Relaxed structures from a DFT study of Hf(NMe2)4 adsorbed on bare monoclinic WO3(001)

They can include metastable forms and reference structures, such as a clean host or a free molecule. Learned potentials proposed many of the starting structures, and made any amorphous part.

A slab (C8H24HfN4O96W32), relaxed in r2SCAN+rVV10 with the first 64 atoms held:
165
Lattice="10.4162 0 0 -0.0416 10.4161 0 0 0 40" pbc="T T F"
O 4.424 1.112 5
O 9.318 1.441 5.007
O 9.612 6.32 5
O 4.089 6.649 5.007
W 4.149 1.048 6.661
W 9.277 1.123 6.662
O 8.126 4.812 6.746
O 2.88 4.854 6.699
W 4.048 6.331 6.662
W 9.336 6.256 6.661
O 2.897 10.02 6.746
O 8.067 10.062 6.699
O 2.665 2.281 6.782
O 5.561 5.127 6.781
O 7.852 7.489 6.782
O 0.332 10.335 6.781
O 7.856 2.3 7.171
O 0.109 2.528 7.24
O 5.28 2.561 7.194
O 0.368 5.108 7.168
O 2.628 7.508 7.171
O 5.297 7.737 7.24
O 0.051 7.769 7.194
O 5.555 10.316 7.168
W 1.564 3.659 7.407
W 6.673 3.763 7.408
W 6.751 8.867 7.407
W 1.444 8.971 7.408
O 9.296 0.739 8.964
O 3.805 1.02 8.976
O 4.067 5.947 8.964
O 8.992 6.228 8.976
O 1.916 3.687 9.095
O 6.723 4.072 9.104
O 7.103 8.895 9.095
O 1.494 9.28 9.104
W 4.215 0.994 10.665
W 9.344 1.102 10.664
O 0.459 2.131 10.727
O 5.624 2.179 10.667
O 8.207 2.538 10.728
O 0.05 4.708 10.725
W 9.402 6.202 10.665
W 4.115 6.31 10.664
O 5.646 7.339 10.727
O 0.395 7.387 10.667
O 2.978 7.746 10.728
O 5.237 9.916 10.725
O 3.039 2.491 11.233
O 5.211 4.751 11.222
O 2.626 5.152 11.223
O 8.226 7.699 11.233
O -0.018 9.959 11.222
O 7.813 10.36 11.223
W 1.601 3.622 11.293
W 6.707 3.693 11.293
O 7.883 5.107 11.284
W 6.788 8.83 11.293
W 1.478 8.902 11.293
O 2.654 10.315 11.284
O 4.554 1.029 12.857
O 9.432 1.367 12.868
O 9.741 6.237 12.857
O 4.203 6.575 12.868
O 6.793 3.262 12.982
O 1.188 3.614 12.989
O 1.557 8.473 12.978
O 6.372 8.822 12.987
W 4.145 1.066 14.542
O 2.674 2.128 14.538
O 3.086 4.708 14.528
W 4.26 6.119 14.542
W 9.492 0.907 14.565
O 5.773 5.107 14.563
W 9.346 6.29 14.569
O 7.884 7.358 14.56
O 8.251 9.938 14.55
O 0.539 10.311 14.609
O 3.117 9.893 14.687
O 8.339 4.713 14.759
O 5.28 2.536 14.97
O 0.083 7.759 15.013
O 7.961 2.091 15.13
W 6.859 3.524 15.121
W 1.519 3.659 15.127
O 0.505 5.158 15.118
O 2.74 7.266 15.137
W 6.695 8.87 15.147
O 5.657 10.366 15.145
O 0.121 2.481 15.171
O 5.301 7.669 15.165
W 1.661 8.732 15.169
O 9.511 0.558 16.742
O 3.85 1.19 16.724
O 4.309 5.686 16.718
O 2.018 3.619 16.819
O 6.658 3.781 16.846
O 9.178 6.428 16.755
O 7.141 8.799 16.827
O 1.641 9.043 16.884
O 0.134 4.738 18.343
W 4.112 1.077 18.424
O 0.589 2.07 18.436
O 8.355 2.416 18.359
W 4.359 6.033 18.41
W 9.61 0.847 18.483
W 9.307 6.291 18.508
O 5.293 9.99 18.475
O 7.883 5.083 18.624
O 5.719 7.268 18.587
O 3.195 7.567 18.627
O 0.506 7.27 18.799
O 5.683 2.072 18.874
W 6.988 3.456 18.935
W 1.523 3.705 18.91
O 7.948 10.319 18.935
O 2.771 5.101 19.036
O 8.292 7.712 19.046
W 6.719 8.917 19.036
O 0.192 9.859 19.02
O 2.818 10.277 19.015
O 3.1 2.473 19.076
O 5.364 4.687 19.132
W 1.756 8.645 19.13
O 7.493 3.425 20.617
O 0.94 3.615 20.562
O 6.395 8.898 20.704
H 1.326 1.245 20.813
N 9.602 1.422 20.809
N 9.311 5.67 20.818
O 1.892 8.517 20.815
H 7.174 5.848 20.864
H 0.947 6.146 21.146
H 7.558 0.941 21.21
H 10.245 7.521 21.243
H 8.63 9.979 21.249
C 0.464 0.952 21.408
C 8.048 6.155 21.434
C 8.557 0.622 21.498
C 10.375 6.461 21.477
H 8.048 7.246 21.497
H 0.42 10.28 21.495
Hf 9.445 3.54 21.668
H 0.595 1.347 22.426
H 2.14 3.084 22.416
H 6.366 4.038 22.498
H 7.941 5.78 22.464
H 8.652 0.708 22.582
H 10.328 6.368 22.564
N 8.123 3.127 23.247
C 1.816 3.717 23.238
N 0.386 3.962 23.211
H 2.381 4.661 23.178
H 6.116 2.462 23.258
C 6.698 3.395 23.309
H 2.109 3.232 24.181
H 6.437 3.88 24.262
H 9.547 2.092 24.402
C 8.495 2.377 24.428
C 0.032 4.698 24.408
H 9.395 4.978 24.406
H 7.888 1.464 24.518
H 0.636 5.613 24.496
H 8.324 2.956 25.348
H 0.225 4.11 25.318

A slab (C8H24HfN4O96W32), relaxed in r2SCAN+rVV10 with the first 64 atoms held:
165
Lattice="10.4162 0 0 -0.0416 10.4161 0 0 0 40" pbc="T T F"
O 4.424 1.112 5
O 9.318 1.441 5.007
O 9.612 6.32 5
O 4.089 6.649 5.007
W 4.149 1.048 6.661
W 9.277 1.123 6.662
O 8.126 4.812 6.746
O 2.88 4.854 6.699
W 4.048 6.331 6.662
W 9.336 6.256 6.661
O 2.897 10.02 6.746
O 8.067 10.062 6.699
O 2.665 2.281 6.782
O 5.561 5.127 6.781
O 7.852 7.489 6.782
O 0.332 10.335 6.781
O 7.856 2.3 7.171
O 0.109 2.528 7.24
O 5.28 2.561 7.194
O 0.368 5.108 7.168
O 2.628 7.508 7.171
O 5.297 7.737 7.24
O 0.051 7.769 7.194
O 5.555 10.316 7.168
W 1.564 3.659 7.407
W 6.673 3.763 7.408
W 6.751 8.867 7.407
W 1.444 8.971 7.408
O 9.296 0.739 8.964
O 3.805 1.02 8.976
O 4.067 5.947 8.964
O 8.992 6.228 8.976
O 1.916 3.687 9.095
O 6.723 4.072 9.104
O 7.103 8.895 9.095
O 1.494 9.28 9.104
W 4.215 0.994 10.665
W 9.344 1.102 10.664
O 0.459 2.131 10.727
O 5.624 2.179 10.667
O 8.207 2.538 10.728
O 0.05 4.708 10.725
W 9.402 6.202 10.665
W 4.115 6.31 10.664
O 5.646 7.339 10.727
O 0.395 7.387 10.667
O 2.978 7.746 10.728
O 5.237 9.916 10.725
O 3.039 2.491 11.233
O 5.211 4.751 11.222
O 2.626 5.152 11.223
O 8.226 7.699 11.233
O -0.018 9.959 11.222
O 7.813 10.36 11.223
W 1.601 3.622 11.293
W 6.707 3.693 11.293
O 7.883 5.107 11.284
W 6.788 8.83 11.293
W 1.478 8.902 11.293
O 2.654 10.315 11.284
O 4.554 1.029 12.857
O 9.432 1.367 12.868
O 9.741 6.237 12.857
O 4.203 6.575 12.868
O 6.739 3.26 12.979
O 1.206 3.591 12.993
O 1.508 8.467 12.978
O 6.381 8.799 12.986
W 9.332 6.209 14.55
O 8.245 9.926 14.535
W 9.452 0.917 14.55
W 4.153 0.991 14.55
O 2.722 2.133 14.614
O 3.064 4.719 14.555
O 8.32 4.68 14.63
O 5.74 5.09 14.631
W 4.231 6.133 14.551
O 7.903 7.346 14.592
O 3.091 9.882 14.616
O 0.508 10.296 14.637
O 7.968 2.093 15.108
O 5.294 2.496 15.114
O 0.485 5.126 15.117
O 2.736 7.293 15.107
O 0.066 7.704 15.118
O 5.676 10.339 15.115
O 0.135 2.446 15.186
W 6.816 3.519 15.184
W 1.532 3.624 15.165
O 5.314 7.656 15.181
W 1.593 8.726 15.184
W 6.721 8.831 15.177
O 9.4 0.532 16.717
O 3.861 0.925 16.739
O 4.22 5.771 16.74
O 9.014 6.188 16.73
O 1.961 3.61 16.867
O 6.857 3.867 16.89
O 7.147 8.803 16.861
O 1.661 9.077 16.886
W 4.191 0.929 18.432
W 9.474 0.864 18.41
W 4.262 6.082 18.438
W 9.368 6.168 18.419
O 0.473 2.073 18.538
O 0.175 4.731 18.572
O 0.42 7.312 18.64
O 5.629 2.103 18.691
O 8.309 2.329 18.68
O 5.666 7.282 18.662
O 3.089 7.535 18.717
O 5.371 9.938 18.656
O 3.074 2.346 19.023
W 1.608 3.558 19.041
O 0.174 9.94 19.043
O 5.386 4.731 19.103
O 2.812 5.011 19.082
O 8.072 4.978 19.102
O 8.287 7.554 19.086
O 8.013 10.223 19.099
W 6.873 3.499 19.185
W 1.638 8.705 19.189
W 6.804 8.767 19.193
O 2.849 10.188 19.155
O 1.24 3.476 20.739
O 6.907 3.24 20.863
O 1.599 8.438 20.866
O 6.52 8.74 20.861
H 9.857 0.67 21.136
H 10.161 6.41 21.157
H 9.314 2.367 21.341
H 9.493 4.751 21.271
H 4.605 2.234 21.416
H 4.817 4.661 21.807
C 9.807 5.62 21.849
C 9.602 1.457 21.871
H 3.328 1.331 22.26
H 8.915 6.028 22.346
H 8.712 1.093 22.403
C 4.061 2.14 22.367
N 3.41 3.383 22.722
H 0.935 10.111 22.742
N 0.29 1.696 22.765
C 4.324 4.501 22.776
N 0.419 5.272 22.798
Hf 1.385 3.44 22.935
H 3.795 5.421 23.043
H 1.123 7.249 23.011
H 4.797 1.832 23.124
C 0.704 0.491 23.451
H 5.124 4.339 23.514
C 0.798 6.398 23.623
H 10.313 0.099 24.088
H 1.563 0.691 24.099
H 10.369 6.739 24.242
H 1.608 6.123 24.303
N 1.372 3.43 25.041
H 9.742 2.978 25.089
H 3.375 3.935 25.371
C 0.152 3.181 25.771
C 2.462 3.734 25.931
H 0.258 2.316 26.445
H 10.298 4.042 26.401
H 2.663 2.898 26.62
H 2.234 4.606 26.564

A slab (C8H24HfN4O96W32), relaxed in r2SCAN+rVV10 with the first 64 atoms held:
165
Lattice="10.4162 0 0 -0.0416 10.4161 0 0 0 40" pbc="T T F"
O 4.424 1.112 5
O 9.318 1.441 5.007
O 9.612 6.32 5
O 4.089 6.649 5.007
W 4.149 1.048 6.661
W 9.277 1.123 6.662
O 8.126 4.812 6.746
O 2.88 4.854 6.699
W 4.048 6.331 6.662
W 9.336 6.256 6.661
O 2.897 10.02 6.746
O 8.067 10.062 6.699
O 2.665 2.281 6.782
O 5.561 5.127 6.781
O 7.852 7.489 6.782
O 0.332 10.335 6.781
O 7.856 2.3 7.171
O 0.109 2.528 7.24
O 5.28 2.561 7.194
O 0.368 5.108 7.168
O 2.628 7.508 7.171
O 5.297 7.737 7.24
O 0.051 7.769 7.194
O 5.555 10.316 7.168
W 1.564 3.659 7.407
W 6.673 3.763 7.408
W 6.751 8.867 7.407
W 1.444 8.971 7.408
O 9.296 0.739 8.964
O 3.805 1.02 8.976
O 4.067 5.947 8.964
O 8.992 6.228 8.976
O 1.916 3.687 9.095
O 6.723 4.072 9.104
O 7.103 8.895 9.095
O 1.494 9.28 9.104
W 4.215 0.994 10.665
W 9.344 1.102 10.664
O 0.459 2.131 10.727
O 5.624 2.179 10.667
O 8.207 2.538 10.728
O 0.05 4.708 10.725
W 9.402 6.202 10.665
W 4.115 6.31 10.664
O 5.646 7.339 10.727
O 0.395 7.387 10.667
O 2.978 7.746 10.728
O 5.237 9.916 10.725
O 3.039 2.491 11.233
O 5.211 4.751 11.222
O 2.626 5.152 11.223
O 8.226 7.699 11.233
O -0.018 9.959 11.222
O 7.813 10.36 11.223
W 1.601 3.622 11.293
W 6.707 3.693 11.293
O 7.883 5.107 11.284
W 6.788 8.83 11.293
W 1.478 8.902 11.293
O 2.654 10.315 11.284
O 4.554 1.029 12.857
O 9.432 1.367 12.868
O 9.741 6.237 12.857
O 4.203 6.575 12.868
O 6.794 3.268 12.982
O 1.19 3.611 12.989
O 1.558 8.474 12.977
O 6.372 8.821 12.986
W 4.152 1.071 14.545
O 2.677 2.127 14.546
O 3.084 4.707 14.528
W 4.256 6.119 14.543
W 9.491 0.906 14.563
O 5.77 5.109 14.574
W 9.351 6.296 14.569
O 7.884 7.358 14.558
O 8.252 9.936 14.551
O 0.54 10.312 14.607
O 3.119 9.896 14.692
O 8.338 4.717 14.767
O 5.283 2.54 14.963
O 0.084 7.761 15.01
O 7.962 2.092 15.128
W 6.864 3.53 15.129
W 1.519 3.657 15.132
O 0.505 5.157 15.118
O 2.738 7.268 15.135
W 6.694 8.866 15.15
O 5.662 10.366 15.143
O 0.121 2.481 15.171
O 5.299 7.669 15.166
W 1.665 8.739 15.17
O 9.507 0.562 16.736
O 3.879 1.195 16.727
O 4.289 5.689 16.722
O 2.012 3.619 16.825
O 9.182 6.43 16.75
O 7.139 8.792 16.829
O 6.659 3.77 16.856
O 1.642 9.05 16.883
W 4.141 1.072 18.427
O 0.573 2.077 18.441
O 8.341 2.411 18.386
O 0.146 4.742 18.363
W 4.324 6.032 18.414
W 9.568 0.845 18.476
W 9.339 6.288 18.496
O 5.308 9.992 18.487
O 7.9 5.075 18.627
O 5.704 7.267 18.6
O 3.182 7.565 18.636
O 0.505 7.288 18.793
O 5.684 2.083 18.901
W 1.523 3.663 18.922
O 7.954 10.296 18.932
W 6.979 3.487 18.957
O 2.772 5.082 19.043
W 6.717 8.873 19.049
O 0.197 9.879 19.024
O 2.834 10.278 19.021
O 3.094 2.462 19.086
O 5.373 4.697 19.139
O 8.29 7.693 19.054
W 1.751 8.677 19.139
O 7.499 3.445 20.646
O 0.934 3.604 20.586
O 6.404 8.88 20.72
H 1.304 1.232 20.833
N 9.585 1.433 20.816
N 9.329 5.662 20.819
O 1.88 8.539 20.825
H 7.197 5.865 20.878
H 0.972 6.127 21.113
H 7.533 0.966 21.183
H 10.278 7.504 21.231
H 8.596 10 21.245
C 0.436 0.954 21.425
C 8.078 6.153 21.447
C 8.525 0.643 21.491
C -0.008 6.444 21.462
H 8.091 7.242 21.527
H 0.38 10.283 21.524
Hf 9.447 3.542 21.638
H 0.568 1.356 22.444
H 2.106 3.074 22.466
H 7.969 5.767 22.475
H 10.38 6.354 22.55
H 8.601 0.727 22.577
H 6.407 4.049 22.56
N 0.366 3.992 23.234
N 8.151 3.101 23.277
C 1.778 3.677 23.308
H 2.381 4.599 23.318
H 6.128 2.538 23.436
C 6.75 3.446 23.396
H 2.011 3.137 24.238
H 6.56 3.999 24.329
H 9.581 2.004 24.36
C 8.548 2.343 24.44
C -0.006 4.742 24.411
H 9.373 5.075 24.362
H 0.642 5.622 24.535
H 7.897 1.467 24.576
H 0.109 4.141 25.327
H 8.462 2.94 25.361

A slab (C8H24HfN4O96W32), relaxed in r2SCAN+rVV10 with the first 64 atoms held:
165
Lattice="10.4162 0 0 -0.0416 10.4161 0 0 0 40" pbc="T T F"
O 4.424 1.112 5
O 9.318 1.441 5.007
O 9.612 6.32 5
O 4.089 6.649 5.007
W 4.149 1.048 6.661
W 9.277 1.123 6.662
O 8.126 4.812 6.746
O 2.88 4.854 6.699
W 4.048 6.331 6.662
W 9.336 6.256 6.661
O 2.897 10.02 6.746
O 8.067 10.062 6.699
O 2.665 2.281 6.782
O 5.561 5.127 6.781
O 7.852 7.489 6.782
O 0.332 10.335 6.781
O 7.856 2.3 7.171
O 0.109 2.528 7.24
O 5.28 2.561 7.194
O 0.368 5.108 7.168
O 2.628 7.508 7.171
O 5.297 7.737 7.24
O 0.051 7.769 7.194
O 5.555 10.316 7.168
W 1.564 3.659 7.407
W 6.673 3.763 7.408
W 6.751 8.867 7.407
W 1.444 8.971 7.408
O 9.296 0.739 8.964
O 3.805 1.02 8.976
O 4.067 5.947 8.964
O 8.992 6.228 8.976
O 1.916 3.687 9.095
O 6.723 4.072 9.104
O 7.103 8.895 9.095
O 1.494 9.28 9.104
W 4.215 0.994 10.665
W 9.344 1.102 10.664
O 0.459 2.131 10.727
O 5.624 2.179 10.667
O 8.207 2.538 10.728
O 0.05 4.708 10.725
W 9.402 6.202 10.665
W 4.115 6.31 10.664
O 5.646 7.339 10.727
O 0.395 7.387 10.667
O 2.978 7.746 10.728
O 5.237 9.916 10.725
O 3.039 2.491 11.233
O 5.211 4.751 11.222
O 2.626 5.152 11.223
O 8.226 7.699 11.233
O -0.018 9.959 11.222
O 7.813 10.36 11.223
W 1.601 3.622 11.293
W 6.707 3.693 11.293
O 7.883 5.107 11.284
W 6.788 8.83 11.293
W 1.478 8.902 11.293
O 2.654 10.315 11.284
O 4.554 1.029 12.857
O 9.432 1.367 12.868
O 9.741 6.237 12.857
O 4.203 6.575 12.868
O 6.74 3.26 12.978
O 1.204 3.593 12.993
O 1.51 8.468 12.977
O 6.377 8.801 12.984
W 9.45 0.914 14.55
W 9.327 6.214 14.549
O 8.242 9.925 14.53
W 4.151 0.996 14.552
O 2.72 2.136 14.606
O 3.061 4.719 14.555
O 8.318 4.681 14.63
O 5.739 5.089 14.631
W 4.231 6.132 14.552
O 7.897 7.347 14.581
O 3.089 9.886 14.626
O 0.507 10.295 14.638
O 7.968 2.093 15.11
O 5.295 2.498 15.111
O 0.483 5.124 15.123
O 2.734 7.294 15.106
O 0.064 7.704 15.111
O 5.674 10.341 15.118
O 0.135 2.445 15.183
W 6.819 3.521 15.189
W 1.528 3.625 15.163
O 5.311 7.656 15.18
W 1.593 8.726 15.188
W 6.716 8.833 15.176
O 9.398 0.527 16.71
O 3.859 0.947 16.739
O 4.218 5.772 16.735
O 8.998 6.203 16.718
O 1.963 3.597 16.868
O 6.857 3.869 16.894
O 7.148 8.8 16.858
O 1.652 9.064 16.893
W 4.183 0.934 18.435
W 9.459 0.855 18.404
W 4.256 6.081 18.433
W 9.353 6.171 18.407
O 0.455 2.088 18.535
O 0.183 4.748 18.545
O 5.612 2.119 18.713
O 8.292 2.317 18.68
O 0.394 7.319 18.679
O 5.646 7.3 18.655
O 3.069 7.517 18.738
O 5.376 9.955 18.654
O 3.052 2.336 19.048
W 1.593 3.553 19.014
O 0.181 9.955 19.047
O 5.402 4.753 19.116
O 2.818 4.989 19.065
O 8.096 4.966 19.126
O 8.263 7.54 19.093
O 2.854 10.175 19.148
O 8.017 10.209 19.091
W 6.87 3.497 19.201
W 1.631 8.705 19.206
W 6.788 8.764 19.197
O 1.215 3.505 20.73
O 6.912 3.24 20.881
O 1.592 8.458 20.889
O 6.51 8.744 20.869
H 9.323 2.073 21.136
H 9.681 0.319 21.236
H 4.56 4.043 21.507
H 9.603 6.229 21.658
C 9.513 1.238 21.818
H 9.236 4.494 21.826
H 4.782 1.646 21.876
H 8.588 1.082 22.392
H 3.321 4.952 22.367
C 9.612 5.374 22.353
C 4.04 4.123 22.468
N 0.233 1.521 22.665
C 4.239 1.741 22.827
N 3.357 2.886 22.812
Hf 1.373 3.179 22.818
H 1.145 7.158 22.771
N 0.525 5.162 22.868
H 0.783 9.925 22.933
H 3.674 0.822 22.989
H 4.777 4.42 23.229
H 8.904 5.625 23.156
C 0.575 0.401 23.521
C 1.075 6.334 23.492
H 5.001 1.824 23.616
H 2.07 6.136 23.891
H 1.441 0.644 24.148
H 10.163 0.144 24.201
H 0.434 6.674 24.321
H 9.386 2.92 24.717
N 0.979 3.462 24.918
C 10.054 3.387 25.442
H 2.894 4.117 25.441
H 9.659 4.384 25.693
C 1.887 4.067 25.857
H 1.568 5.083 26.139
H 10.031 2.795 26.369
H 1.928 3.482 26.788
